Relaxed structures from a DFT study of Be on Al's site at the intrinsic stacking fault on (111) in AlAs (F-43m)

They can include metastable forms and reference structures, such as a clean host or a free molecule. Learned potentials proposed many of the starting structures, and made any amorphous part.

A guest at one site (Al95As96Be, charge -1), relaxed in r2SCAN:
192
Lattice="12.0466 -6.9551 0 0 13.9102 0 0 0 26.2534" pbc="T T T"
As 6.024 -3.478 2.449
As 10.038 -3.477 2.447
As 0 0 2.448
As 4.015 0 2.448
As 8.032 -0.001 2.449
As 2.008 3.478 2.448
As 6.024 3.478 2.447
As 10.038 3.477 2.449
As 0 6.956 2.449
As 4.015 6.956 2.449
As 8.03 6.955 2.449
As 2.008 10.432 2.447
Al 8.032 -4.637 3.275
Al 2.008 -1.16 3.273
Al 6.023 -1.159 3.274
Al 10.04 -1.16 3.275
Al -0.001 2.319 3.273
Al 4.016 2.319 3.273
Al 8.03 2.318 3.275
Al 2.008 5.796 3.274
Al 6.022 5.796 3.275
Al 10.039 5.796 3.274
Al 0 9.275 3.275
Al 4.016 9.275 3.275
As 8.034 -4.639 5.733
As 2.008 -1.159 5.729
As 6.023 -1.159 5.731
As 10.042 -1.161 5.733
As 0 2.318 5.729
As 4.015 2.318 5.729
As 8.028 2.317 5.733
As 2.007 5.796 5.731
As 6.02 5.795 5.733
As 10.039 5.796 5.731
As -0.001 9.277 5.733
As 4.015 9.277 5.733
Al 10.043 -5.797 6.563
Al 4.014 -2.314 6.564
Al 8.031 -2.318 6.556
Al 2.008 1.159 6.56
Al 6.018 1.158 6.564
Al 10.039 1.159 6.557
Al 0.003 4.633 6.564
Al 4.012 4.633 6.564
Al 8.031 4.637 6.556
Al 2.008 8.114 6.556
Al 6.023 8.114 6.557
Al 0.001 11.597 6.563
As 10.051 -5.801 9.017
As 4.014 -2.305 9.018
As 8.031 -2.319 9.01
As 2.007 1.159 9.003
As 6.011 1.154 9.017
As 10.038 1.159 9.012
As 0.01 4.629 9.017
As 4.005 4.629 9.017
As 8.03 4.636 9.009
As 2.007 8.115 9.01
As 6.023 8.114 9.012
As 0.001 11.605 9.017
Al 6.018 -3.474 9.839
Al 10.042 -3.479 9.84
Al 8.025 0.002 9.839
Al 6.02 3.476 9.84
Al 10.044 3.482 9.839
Al 0.001 6.949 9.839
Al 4.014 6.949 9.839
Al 8.037 6.957 9.839
Al 2.007 10.436 9.84
Al 0.017 0.01 9.894
Al 3.998 0.01 9.894
Al 2.008 3.458 9.894
As 6.009 -3.466 12.301
As 10.044 -3.48 12.301
As 8.014 0.006 12.301
As 0.124 0.071 12.344
As 3.891 0.071 12.344
As 2.008 3.335 12.344
As 6.018 3.475 12.301
As 10.052 3.488 12.301
As 0.002 6.937 12.301
As 4.013 6.938 12.301
As 8.048 6.962 12.301
As 2.008 10.438 12.301
Al 10.098 -5.815 13.1
Al 4.002 -2.258 13.101
Al 8.033 -2.32 13.11
Al 5.964 1.14 13.1
Be 2.008 1.159 13.122
Al 10.039 1.159 13.111
Al 0.046 4.595 13.1
Al 3.969 4.595 13.1
Al 8.028 4.635 13.11
Al 2.007 8.117 13.11
Al 6.023 8.114 13.111
Al 0.013 11.652 13.1
As 2.008 1.159 15.441
As 10.049 -5.8 15.577
As 4.015 -2.308 15.577
As 8.032 -2.319 15.582
As 6.014 1.155 15.577
As 10.039 1.159 15.582
As 0.009 4.631 15.577
As 4.008 4.631 15.577
As 8.031 4.636 15.581
As 2.008 8.115 15.582
As 6.024 8.114 15.582
As 0.001 11.602 15.577
Al 6.017 -3.472 16.388
Al 10.046 -3.482 16.384
Al 0.048 0.027 16.365
Al 3.969 0.027 16.366
Al 8.023 0.003 16.388
Al 2.008 3.424 16.366
Al 6.017 3.474 16.384
Al 10.047 3.483 16.388
Al 0.001 6.946 16.388
Al 4.015 6.946 16.388
Al 8.04 6.958 16.388
Al 2.008 10.44 16.384
As 0.006 0.003 18.841
As 4.01 0.003 18.841
As 2.008 3.471 18.841
As 6.023 -3.477 18.855
As 10.041 -3.479 18.853
As 8.03 0 18.855
As 6.022 3.476 18.853
As 10.04 3.478 18.855
As 0.001 6.954 18.855
As 4.016 6.954 18.855
As 8.033 6.955 18.855
As 2.008 10.435 18.853
Al 8.033 -4.636 19.67
Al 2.008 -1.154 19.669
Al 6.016 -1.155 19.664
Al 10.039 -1.161 19.67
Al 0.005 2.316 19.669
Al 4.011 2.316 19.669
Al 8.03 2.32 19.67
Al 2.008 5.786 19.664
Al 6.024 5.794 19.67
Al 10.048 5.801 19.664
Al 0.002 9.274 19.67
Al 4.014 9.274 19.67
As 8.031 -4.637 22.136
As 2.008 -1.159 22.136
As 6.022 -1.158 22.132
As 10.039 -1.16 22.136
As 0.001 2.318 22.136
As 4.016 2.318 22.136
As 8.031 2.318 22.136
As 2.008 5.794 22.132
As 6.024 5.796 22.136
As 10.041 5.797 22.131
As 0.001 9.273 22.136
As 4.016 9.273 22.136
Al 10.04 -5.796 22.955
Al 4.016 -2.318 22.955
Al 8.03 -2.317 22.954
Al 2.008 1.159 22.956
Al 6.023 1.159 22.955
Al 10.039 1.159 22.956
Al 0.001 4.636 22.955
Al 4.016 4.636 22.955
Al 8.033 4.638 22.954
Al 2.008 8.112 22.954
Al 6.024 8.114 22.956
Al 0.001 11.592 22.955
As 10.039 -5.796 25.418
As 4.016 -2.319 25.418
As 8.03 -2.318 25.417
As 2.008 1.159 25.419
As 6.024 1.159 25.418
As 10.039 1.159 25.419
As 0 4.637 25.418
As 4.016 4.637 25.418
As 8.032 4.637 25.417
As 2.008 8.113 25.417
As 6.023 8.114 25.419
As 0 11.592 25.418
Al 6.024 -3.478 26.242
Al 10.038 -3.477 26.24
Al 0 0 26.241
Al 4.016 0 26.241
Al 8.031 0 26.242
Al 2.008 3.478 26.241
Al 6.024 3.478 26.24
Al 10.039 3.477 26.242
Al 0 6.955 26.242
Al 4.016 6.955 26.242
Al 8.031 6.955 26.242
Al 2.008 10.432 26.24

A guest at one site (Al95As96Be, charge -1), relaxed in r2SCAN:
192
Lattice="12.0466 -6.9551 0 0 13.9102 0 0 0 26.2534" pbc="T T T"
As 6.028 -3.48 2.455
As 10.04 -3.479 2.453
As 0 0 2.452
As 4.014 -0.001 2.453
As 8.031 0 2.45
As 2.007 3.476 2.453
As 6.019 3.475 2.455
As 10.039 3.479 2.453
As 0 6.96 2.455
As 4.016 6.955 2.45
As 8.033 6.954 2.453
As 2.008 10.434 2.453
Al 8.036 -4.64 3.288
Al 2.006 -1.158 3.286
Al 6.023 -1.16 3.278
Al 10.04 -1.159 3.278
Al 0 2.316 3.286
Al 4.011 2.315 3.288
Al 8.031 2.319 3.278
Al 2.008 5.796 3.278
Al 6.024 5.795 3.278
Al 10.041 5.797 3.286
Al 0 9.279 3.288
Al 4.016 9.274 3.278
As 8.045 -4.645 5.744
As 2.001 -1.155 5.737
As 6.023 -1.16 5.732
As 10.04 -1.159 5.732
As 0 2.31 5.737
As 4.002 2.31 5.744
As 8.031 2.319 5.732
As 2.007 5.796 5.732
As 6.024 5.795 5.732
As 10.046 5.8 5.737
As 0 9.289 5.744
As 4.016 9.274 5.732
Al 10.051 -5.803 6.612
Al 4.008 -2.314 6.554
Al 8.031 -2.323 6.554
Al 1.996 1.152 6.612
Al 6.02 1.161 6.554
Al 10.043 1.161 6.554
Al 0 4.627 6.554
Al 4.016 4.632 6.554
Al 8.039 4.641 6.554
Al 2.004 8.116 6.554
Al 6.027 8.117 6.554
Al 0 11.606 6.612
As 4.011 -2.316 9.007
As 8.046 -2.329 9.009
As 6.007 1.152 9.009
As 10.041 1.177 9.009
As 0 4.631 9.007
As 4.002 4.626 9.009
As 8.037 4.639 9.007
As 2.006 8.132 9.009
As 6.04 8.107 9.009
As 10.161 -5.867 9.053
As 1.886 1.089 9.053
As 0 11.733 9.053
Al 6.021 -3.476 9.817
Al 10.053 -3.538 9.809
Be 0.001 0 9.825
Al 3.957 0.018 9.81
Al 8.031 0 9.821
Al 1.995 3.417 9.81
Al 6.026 3.479 9.817
Al 10.085 3.519 9.81
Al 0 6.952 9.817
Al 4.016 6.955 9.821
Al 8.09 6.973 9.809
Al 1.963 10.474 9.809
As 0 0 12.149
As 6.023 -3.477 12.289
As 10.04 -3.487 12.286
As 4.007 0.004 12.286
As 8.031 0 12.291
As 2.008 3.468 12.286
As 6.025 3.478 12.289
As 10.047 3.483 12.286
As 0 6.954 12.289
As 4.016 6.955 12.291
As 8.04 6.959 12.286
As 2 10.438 12.286
Al 10.086 -5.823 13.08
Al 4.009 -2.315 13.098
Al 8.037 -2.324 13.104
Al 1.961 1.132 13.081
Al 6.016 1.156 13.104
Al 10.041 1.167 13.104
Al 0 4.629 13.098
Al 4.01 4.631 13.104
Al 8.038 4.64 13.098
Al 2.006 8.122 13.104
Al 6.031 8.111 13.104
Al 0 11.646 13.08
As 10.046 -5.8 15.564
As 4.016 -2.319 15.574
As 8.033 -2.32 15.578
As 2.002 1.155 15.564
As 6.022 1.158 15.578
As 10.04 1.161 15.578
As 0 4.637 15.574
As 4.014 4.635 15.578
As 8.031 4.637 15.575
As 2.008 8.116 15.578
As 6.026 8.113 15.578
As 0 11.599 15.564
Al 6.023 -3.477 16.392
Al 10.042 -3.485 16.388
Al 0 0 16.395
Al 4.009 0.001 16.388
Al 8.032 0 16.393
Al 2.006 3.47 16.388
Al 6.025 3.478 16.392
Al 10.044 3.483 16.388
Al 0 6.954 16.392
Al 4.016 6.955 16.393
Al 8.039 6.956 16.387
Al 2.003 10.438 16.388
As 6.024 -3.478 18.857
As 10.04 -3.479 18.854
As 0 0 18.86
As 4.014 0 18.854
As 8.031 0 18.858
As 2.008 3.476 18.854
As 6.024 3.478 18.857
As 10.04 3.479 18.854
As 0 6.955 18.857
As 4.016 6.955 18.858
As 8.033 6.955 18.854
As 2.007 10.434 18.854
Al 8.032 -4.637 19.676
Al 2.008 -1.159 19.678
Al 6.022 -1.159 19.676
Al 10.039 -1.161 19.676
Al 0 2.318 19.678
Al 4.015 2.318 19.676
Al 8.033 2.319 19.676
Al 2.008 5.794 19.676
Al 6.025 5.797 19.676
Al 10.04 5.796 19.678
Al 0 9.274 19.676
Al 4.015 9.274 19.676
As 8.032 -4.637 22.139
As 2.009 -1.16 22.141
As 6.023 -1.159 22.14
As 10.039 -1.16 22.139
As 0 2.319 22.141
As 4.016 2.318 22.139
As 8.032 2.319 22.14
As 2.008 5.795 22.14
As 6.024 5.796 22.14
As 10.039 5.795 22.141
As 0 9.274 22.139
As 4.016 9.274 22.14
Al 10.039 -5.796 22.963
Al 4.016 -2.319 22.965
Al 8.031 -2.319 22.962
Al 2.008 1.159 22.963
Al 6.024 1.159 22.962
Al 10.04 1.159 22.962
Al 0 4.637 22.965
Al 4.016 4.636 22.962
Al 8.031 4.636 22.965
Al 2.008 8.114 22.962
Al 6.024 8.114 22.962
Al 0 11.592 22.963
As 10.039 -5.796 25.423
As 4.017 -2.319 25.425
As 8.032 -2.319 25.422
As 2.008 1.159 25.423
As 6.023 1.159 25.422
As 10.039 1.16 25.422
As 0 4.638 25.425
As 4.016 4.636 25.422
As 8.03 4.636 25.425
As 2.008 8.115 25.422
As 6.024 8.114 25.422
As 0 11.592 25.423
Al 10.039 -3.478 26.25
Al 0 0 26.25
Al 4.016 0 26.25
Al 8.032 0 26.247
Al 2.008 3.477 26.25
Al 10.039 3.478 26.25
Al 4.016 6.955 26.247
Al 8.032 6.955 26.25
Al 2.008 10.433 26.25
Al 6.025 -3.479 26.25
Al 6.022 3.477 26.25
Al 0 6.957 26.25

A guest at one site (Al95As96Be, charge -1), relaxed in r2SCAN:
192
Lattice="12.0466 -6.9551 0 0 13.9102 0 0 0 26.2534" pbc="T T T"
As 6.023 -3.477 2.442
As 10.04 -3.477 2.443
As 0.001 0 2.444
As 4.017 0 2.443
As 8.032 0 2.445
As 2.009 3.478 2.443
As 6.026 3.478 2.442
As 10.04 3.477 2.443
As 0.001 6.954 2.442
As 4.017 6.955 2.445
As 8.032 6.955 2.443
As 2.009 10.432 2.443
Al 8.031 -4.636 3.265
Al 2.009 -1.159 3.266
Al 6.024 -1.159 3.268
Al 10.04 -1.159 3.268
Al 0.001 2.319 3.266
Al 4.017 2.319 3.265
Al 8.032 2.319 3.268
Al 2.009 5.796 3.268
Al 6.025 5.796 3.268
Al 10.04 5.796 3.266
Al 0.001 9.273 3.265
Al 4.016 9.274 3.268
As 8.031 -4.636 5.725
As 2.009 -1.159 5.726
As 6.024 -1.16 5.728
As 10.04 -1.159 5.728
As 0.001 2.318 5.726
As 4.017 2.319 5.725
As 8.031 2.319 5.728
As 2.008 5.796 5.728
As 6.024 5.795 5.728
As 10.04 5.796 5.726
As 0.001 9.273 5.725
As 4.017 9.274 5.728
Al 10.039 -5.796 6.55
Al 4.015 -2.318 6.555
Al 8.032 -2.319 6.553
Al 2.009 1.159 6.551
Al 6.023 1.159 6.553
Al 10.04 1.16 6.553
Al 0.001 4.636 6.555
Al 4.016 4.636 6.553
Al 8.033 4.637 6.555
Al 2.008 8.115 6.553
Al 6.025 8.114 6.553
Al 0.001 11.591 6.551
As 10.04 -5.797 9.005
As 4.014 -2.317 9.011
As 8.033 -2.32 9.01
As 2.007 1.158 9.005
As 6.021 1.158 9.01
As 10.039 1.161 9.01
As 0 4.634 9.011
As 4.014 4.635 9.01
As 8.034 4.638 9.011
As 2.008 8.116 9.01
As 6.026 8.113 9.01
As 0 11.593 9.005
Al 6.023 -3.477 9.841
Al 10.04 -3.483 9.848
Al 0 0 9.843
Al 4.011 0.002 9.848
Al 8.031 0 9.841
Al 2.007 3.472 9.848
Al 6.025 3.478 9.841
Al 10.043 3.481 9.848
Al 0 6.954 9.841
Al 4.016 6.955 9.841
Al 8.036 6.957 9.848
Al 2.004 10.436 9.848
As 6.022 -3.477 12.302
As 10.04 -3.492 12.31
As 0 0 12.294
As 4.003 0.005 12.31
As 8.031 0 12.303
As 2.006 3.463 12.31
As 6.024 3.478 12.302
As 10.05 3.485 12.31
As 0 6.953 12.302
As 4.015 6.955 12.303
As 8.043 6.96 12.31
As 1.996 10.44 12.31
Al 4.012 -2.317 13.133
Al 8.035 -2.323 13.13
Al 6.017 1.157 13.13
Al 10.04 1.164 13.13
Al 0 4.632 13.133
Al 4.011 4.632 13.13
Al 8.034 4.638 13.133
Al 2.006 8.119 13.13
Al 6.028 8.112 13.13
Al 10.057 -5.807 13.187
Al 1.989 1.148 13.187
Al 0 11.612 13.187
As 10.163 -5.868 15.638
As 4.009 -2.315 15.594
As 8.044 -2.33 15.593
As 1.883 1.087 15.638
As 6.007 1.153 15.593
As 10.042 1.175 15.593
As 0 4.629 15.594
As 4.003 4.625 15.593
As 8.037 4.64 15.594
As 2.005 8.13 15.593
As 6.039 8.108 15.593
As 0 11.735 15.638
Al 6.019 -3.476 16.396
Al 10.05 -3.539 16.386
Be 0 0 16.411
Al 3.957 0.021 16.386
Al 8.031 0 16.396
Al 1.997 3.416 16.386
Al 6.027 3.479 16.396
Al 10.087 3.517 16.386
Al 0 6.95 16.396
Al 4.016 6.955 16.396
Al 8.09 6.976 16.386
Al 1.96 10.472 16.386
As 0 0 18.714
As 6.025 -3.479 18.859
As 10.046 -3.484 18.854
As 4.007 -0.003 18.854
As 8.031 0 18.859
As 2.001 3.471 18.854
As 6.022 3.476 18.859
As 10.041 3.486 18.854
As 0 6.956 18.859
As 4.016 6.955 18.859
As 8.04 6.952 18.854
As 2.006 10.441 18.854
Al 1.961 -1.132 19.64
Al 0 2.264 19.64
Al 10.086 5.823 19.64
Al 8.038 -4.641 19.666
Al 6.015 -1.156 19.666
Al 10.04 -1.168 19.666
Al 4.009 2.314 19.666
Al 8.039 2.324 19.666
Al 2.007 5.787 19.666
Al 6.032 5.799 19.666
Al 0 9.281 19.666
Al 4.009 9.279 19.665
As 8.033 -4.638 22.134
As 2.002 -1.156 22.117
As 6.023 -1.159 22.133
As 10.04 -1.161 22.133
As 0.001 2.311 22.117
As 4.014 2.317 22.134
As 8.033 2.319 22.133
As 2.008 5.795 22.133
As 6.025 5.796 22.133
As 10.045 5.799 22.117
As 0.001 9.275 22.134
As 4.015 9.274 22.133
Al 10.045 -5.799 22.947
Al 4.008 -2.314 22.941
Al 8.031 -2.319 22.949
Al 2.003 1.156 22.947
Al 6.024 1.16 22.949
Al 10.041 1.159 22.949
Al 0.001 4.627 22.941
Al 4.017 4.636 22.949
Al 8.04 4.642 22.941
Al 2.007 8.114 22.949
Al 6.024 8.115 22.949
Al 0.001 11.598 22.947
As 10.04 -5.796 25.414
As 4.014 -2.317 25.409
As 8.032 -2.318 25.415
As 2.008 1.159 25.414
As 6.025 1.159 25.415
As 10.04 1.159 25.415
As 0.001 4.634 25.409
As 4.017 4.637 25.415
As 8.034 4.638 25.409
As 2.009 8.114 25.415
As 6.024 8.115 25.415
As 0.001 11.592 25.414
Al 6.022 -3.476 26.232
Al 10.04 -3.478 26.233
Al 0.001 0 26.235
Al 4.016 0 26.233
Al 8.032 0 26.236
Al 2.008 3.477 26.233
Al 6.027 3.479 26.232
Al 10.04 3.478 26.233
Al 0.001 6.953 26.232
Al 4.017 6.955 26.236
Al 8.033 6.955 26.233
Al 2.008 10.433 26.233

A guest at one site (Al95As96Be, charge -1), relaxed in r2SCAN:
192
Lattice="12.0466 -6.9551 0 0 13.9102 0 0 0 26.2534" pbc="T T T"
As 6.023 -3.477 2.437
As 10.041 -3.478 2.438
As 0.006 0.004 2.42
As 4.01 0.004 2.42
As 8.03 0 2.437
As 2.008 3.471 2.42
As 6.022 3.477 2.438
As 10.04 3.478 2.437
As 0.001 6.954 2.437
As 4.016 6.954 2.437
As 8.033 6.956 2.437
As 2.008 10.435 2.438
Al 6.015 -1.154 3.245
Al 2.008 5.786 3.245
Al 10.048 5.801 3.245
Al 8.032 -4.636 3.253
Al 2.008 -1.153 3.25
Al 10.039 -1.16 3.253
Al 0.006 2.315 3.25
Al 4.011 2.315 3.25
Al 8.031 2.32 3.253
Al 6.024 5.795 3.253
Al 0.002 9.274 3.253
Al 4.015 9.274 3.253
As 8.031 -4.636 5.719
As 2.008 -1.158 5.717
As 6.022 -1.158 5.713
As 10.039 -1.159 5.719
As 0.001 2.318 5.717
As 4.015 2.318 5.717
As 8.032 2.319 5.719
As 2.008 5.794 5.713
As 6.024 5.797 5.719
As 10.041 5.798 5.713
As 0 9.274 5.719
As 4.016 9.274 5.719
Al 10.04 -5.795 6.537
Al 4.015 -2.317 6.537
Al 8.03 -2.317 6.536
Al 2.008 1.16 6.538
Al 6.023 1.16 6.537
Al 10.039 1.16 6.539
Al 0.001 4.636 6.537
Al 4.016 4.636 6.537
Al 8.034 4.638 6.536
Al 2.008 8.112 6.536
Al 6.024 8.115 6.539
Al 0.001 11.593 6.537
As 10.039 -5.796 8.999
As 4.016 -2.318 8.999
As 8.031 -2.317 8.999
As 2.008 1.16 9
As 6.024 1.159 9
As 10.039 1.16 9.001
As 0.001 4.637 8.999
As 4.016 4.637 8.999
As 8.032 4.638 8.999
As 2.008 8.114 8.999
As 6.024 8.115 9.001
As 0 11.592 8.999
Al 6.024 -3.477 9.83
Al 10.039 -3.477 9.828
Al 0 0.001 9.83
Al 4.016 0.001 9.83
Al 8.031 0 9.83
Al 2.008 3.478 9.83
Al 6.024 3.478 9.828
Al 10.039 3.479 9.83
Al 0.001 6.956 9.83
Al 4.016 6.956 9.83
Al 8.032 6.955 9.83
Al 2.008 10.433 9.828
As 6.024 -3.477 12.297
As 10.04 -3.478 12.296
As 0 0 12.296
As 4.016 0 12.296
As 8.031 0 12.297
As 2.008 3.478 12.296
As 6.023 3.478 12.296
As 10.039 3.478 12.297
As 0.001 6.955 12.297
As 4.015 6.955 12.297
As 8.032 6.955 12.297
As 2.008 10.433 12.296
Al 10.04 -5.796 13.129
Al 4.015 -2.318 13.129
Al 8.033 -2.319 13.13
Al 2.008 1.159 13.129
Al 6.023 1.159 13.129
Al 10.039 1.159 13.127
Al 0 4.636 13.129
Al 4.016 4.636 13.129
Al 8.03 4.636 13.13
Al 2.008 8.116 13.13
Al 6.024 8.114 13.127
Al 0.001 11.592 13.129
As 10.041 -5.797 15.593
As 4.016 -2.317 15.593
As 8.036 -2.321 15.595
As 2.008 1.159 15.592
As 6.022 1.158 15.593
As 10.039 1.159 15.591
As 0.002 4.635 15.593
As 4.015 4.635 15.593
As 8.027 4.634 15.595
As 2.008 8.119 15.595
As 6.024 8.114 15.591
As 0.001 11.593 15.593
Al 6.024 -3.477 16.418
Al 10.045 -3.481 16.427
Al 0.003 0.001 16.426
Al 4.014 0.001 16.426
Al 8.031 -0.001 16.417
Al 2.008 3.475 16.426
Al 6.019 3.475 16.428
Al 10.039 3.478 16.417
Al 0.001 6.955 16.417
Al 4.016 6.955 16.417
Al 8.032 6.955 16.418
Al 2.008 10.438 16.428
As 6.024 -3.477 18.872
As 10.054 -3.486 18.883
As 0.008 0.003 18.876
As 4.009 0.003 18.876
As 8.031 -0.001 18.871
As 2.008 3.469 18.876
As 6.01 3.469 18.883
As 10.039 3.478 18.871
As 0.001 6.954 18.871
As 4.015 6.954 18.871
As 8.032 6.954 18.871
As 2.008 10.449 18.883
Al 8.035 -4.634 19.693
Al 6.016 -1.155 19.695
Al 10.039 -1.164 19.693
Al 8.028 2.321 19.693
Al 2.008 5.786 19.695
Al 6.024 5.791 19.693
Al 10.048 5.8 19.695
Al 0.005 9.275 19.693
Al 4.012 9.275 19.693
Al 2.008 -1.145 19.752
Al 0.013 2.311 19.752
Al 4.004 2.311 19.752
As 8.047 -4.643 22.149
As 6.017 -1.156 22.149
As 10.052 -1.17 22.149
As 8.016 2.312 22.149
As 2.008 5.788 22.149
As 6.011 5.785 22.149
As 10.046 5.799 22.149
As 0.003 9.289 22.149
As 4.014 9.289 22.149
As 2.008 -1.019 22.194
As 0.123 2.247 22.194
As 3.894 2.248 22.194
Al 10.097 -5.775 22.943
Al 3.969 -2.279 22.943
Al 5.966 1.179 22.943
Al 0.012 4.576 22.943
Al 4.005 4.576 22.943
Al 0.047 11.631 22.943
Al 8.028 -2.317 22.951
Be 2.009 1.159 22.959
Al 10.039 1.159 22.953
Al 8.036 4.638 22.951
Al 2.008 8.109 22.951
Al 6.024 8.114 22.953
As 2.008 1.159 25.267
As 10.048 -5.799 25.411
As 4.014 -2.31 25.411
As 8.033 -2.319 25.416
As 6.015 1.156 25.411
As 10.039 1.159 25.416
As 0.007 4.631 25.411
As 4.009 4.631 25.411
As 8.03 4.636 25.416
As 2.008 8.115 25.416
As 6.024 8.114 25.416
As 0.002 11.6 25.411
Al 6.017 -3.472 26.223
Al 10.046 -3.482 26.223
Al 0.048 0.027 26.196
Al 3.968 0.027 26.196
Al 8.023 0.003 26.223
Al 2.008 3.422 26.196
Al 6.017 3.474 26.223
Al 10.046 3.483 26.223
Al 0.002 6.946 26.223
Al 4.015 6.946 26.223
Al 8.04 6.958 26.223
Al 2.008 10.44 26.223

A guest at one site (Al95As96Be, charge -1), relaxed in r2SCAN:
192
Lattice="12.0466 -6.9551 0 0 13.9102 0 0 0 26.2534" pbc="T T T"
As 0 0.001 2.292
As 6.024 -3.477 2.441
As 10.045 -3.483 2.436
As 4.007 -0.002 2.437
As 8.031 0.001 2.442
As 2.001 3.472 2.437
As 6.022 3.478 2.441
As 10.04 3.487 2.437
As 0 6.957 2.441
As 4.015 6.956 2.442
As 8.039 6.953 2.436
As 2.006 10.442 2.437
Al 8.038 -4.64 3.248
Al 6.015 -1.155 3.248
Al 10.04 -1.167 3.248
Al 1.96 -1.131 3.221
Al 0 2.264 3.221
Al 4.009 2.315 3.248
Al 8.038 2.325 3.248
Al 2.006 5.788 3.248
Al 6.031 5.8 3.248
Al 10.086 5.824 3.221
Al 0 9.282 3.248
Al 4.009 9.28 3.248
As 8.033 -4.637 5.717
As 2.002 -1.155 5.699
As 6.022 -1.158 5.716
As 10.039 -1.16 5.716
As 0 2.312 5.699
As 4.014 2.318 5.717
As 8.032 2.32 5.716
As 2.007 5.795 5.716
As 6.024 5.797 5.716
As 10.045 5.8 5.699
As 0 9.276 5.717
As 4.015 9.275 5.716
Al 10.044 -5.798 6.529
Al 4.007 -2.313 6.524
Al 8.03 -2.319 6.531
Al 2.002 1.157 6.529
Al 6.023 1.161 6.532
Al 10.04 1.16 6.531
Al 0 4.627 6.524
Al 4.016 4.636 6.532
Al 8.04 4.642 6.524
Al 2.007 8.115 6.532
Al 6.024 8.116 6.531
Al 0 11.599 6.529
As 10.04 -5.796 8.995
As 4.014 -2.317 8.991
As 8.031 -2.318 8.996
As 2.007 1.159 8.995
As 6.024 1.16 8.997
As 10.039 1.16 8.997
As 0 4.635 8.991
As 4.016 4.637 8.997
As 8.033 4.638 8.991
As 2.008 8.115 8.997
As 6.023 8.115 8.996
As 0 11.593 8.995
Al 6.022 -3.476 9.82
Al 10.04 -3.478 9.822
Al 0 0.001 9.823
Al 4.015 0.001 9.822
Al 8.031 0.001 9.823
Al 2.007 3.477 9.822
Al 6.025 3.479 9.82
Al 10.04 3.479 9.822
Al 0 6.953 9.82
Al 4.016 6.956 9.823
Al 8.032 6.956 9.822
Al 2.008 10.434 9.822
As 6.023 -3.477 12.291
As 10.039 -3.477 12.292
As 0 0 12.293
As 4.016 0 12.292
As 8.031 0 12.293
As 2.008 3.478 12.292
As 6.024 3.478 12.291
As 10.039 3.478 12.292
As 0 6.955 12.291
As 4.016 6.956 12.293
As 8.031 6.955 12.292
As 2.008 10.433 12.292
Al 10.039 -5.796 13.121
Al 4.016 -2.318 13.123
Al 8.031 -2.318 13.121
Al 2.008 1.16 13.121
Al 6.023 1.16 13.121
Al 10.039 1.16 13.121
Al 0 4.637 13.123
Al 4.016 4.637 13.121
Al 8.031 4.637 13.123
Al 2.007 8.115 13.121
Al 6.024 8.115 13.121
Al 0 11.592 13.121
As 10.039 -5.795 15.588
As 4.016 -2.318 15.59
As 8.031 -2.318 15.588
As 2.008 1.16 15.588
As 6.023 1.16 15.588
As 10.039 1.16 15.588
As 0 4.638 15.59
As 4.015 4.637 15.588
As 8.03 4.637 15.59
As 2.008 8.115 15.588
As 6.024 8.115 15.588
As 0 11.593 15.588
Al 6.025 -3.478 16.416
Al 10.039 -3.477 16.415
Al 0 0.001 16.414
Al 4.015 0.001 16.415
Al 8.031 0.001 16.412
Al 2.008 3.478 16.415
Al 6.022 3.477 16.416
Al 10.039 3.479 16.415
Al 0 6.957 16.416
Al 4.016 6.956 16.412
Al 8.032 6.956 16.415
Al 2.008 10.434 16.415
As 6.027 -3.479 18.873
As 10.04 -3.478 18.871
As 0 0.001 18.87
As 4.014 0 18.871
As 8.031 0.001 18.869
As 2.006 3.477 18.871
As 6.019 3.476 18.873
As 10.039 3.48 18.871
As 0 6.961 18.873
As 4.015 6.956 18.869
As 8.032 6.955 18.871
As 2.007 10.435 18.871
Al 8.036 -4.639 19.706
Al 2.006 -1.157 19.704
Al 6.023 -1.159 19.696
Al 10.039 -1.159 19.696
Al 0 2.317 19.704
Al 4.011 2.316 19.706
Al 8.031 2.32 19.696
Al 2.007 5.796 19.696
Al 6.024 5.796 19.696
Al 10.041 5.798 19.704
Al 0 9.28 19.706
Al 4.016 9.275 19.696
As 8.045 -4.644 22.161
As 2.001 -1.154 22.155
As 6.022 -1.159 22.15
As 10.039 -1.159 22.15
As 0 2.311 22.155
As 4.001 2.311 22.162
As 8.031 2.32 22.15
As 2.007 5.796 22.15
As 6.024 5.796 22.15
As 10.045 5.801 22.155
As 0 9.291 22.162
As 4.015 9.275 22.15
Al 10.051 -5.802 23.03
Al 4.007 -2.313 22.973
Al 8.03 -2.322 22.972
Al 1.995 1.153 23.03
Al 6.019 1.163 22.972
Al 10.043 1.162 22.972
Al 0 4.628 22.973
Al 4.016 4.633 22.972
Al 8.039 4.642 22.973
Al 2.003 8.117 22.972
Al 6.027 8.118 22.972
Al 0 11.607 23.031
As 4.008 -2.314 25.427
As 8.044 -2.328 25.428
As 6.007 1.154 25.428
As 10.041 1.176 25.428
As -0.001 4.63 25.427
As 4.002 4.627 25.428
As 8.037 4.641 25.427
As 2.005 8.131 25.428
As 6.038 8.109 25.428
As 10.161 -5.866 25.473
As 1.885 1.09 25.473
As 0 11.734 25.473
Al 6.019 -3.474 26.23
Al 10.049 -3.537 26.221
Be 0 0.001 26.237
Al 3.957 0.022 26.222
Al 8.031 0.001 26.232
Al 1.996 3.418 26.222
Al 6.027 3.481 26.23
Al 10.086 3.518 26.221
Al 0 6.951 26.23
Al 4.015 6.956 26.232
Al 8.089 6.977 26.221
Al 1.961 10.473 26.222
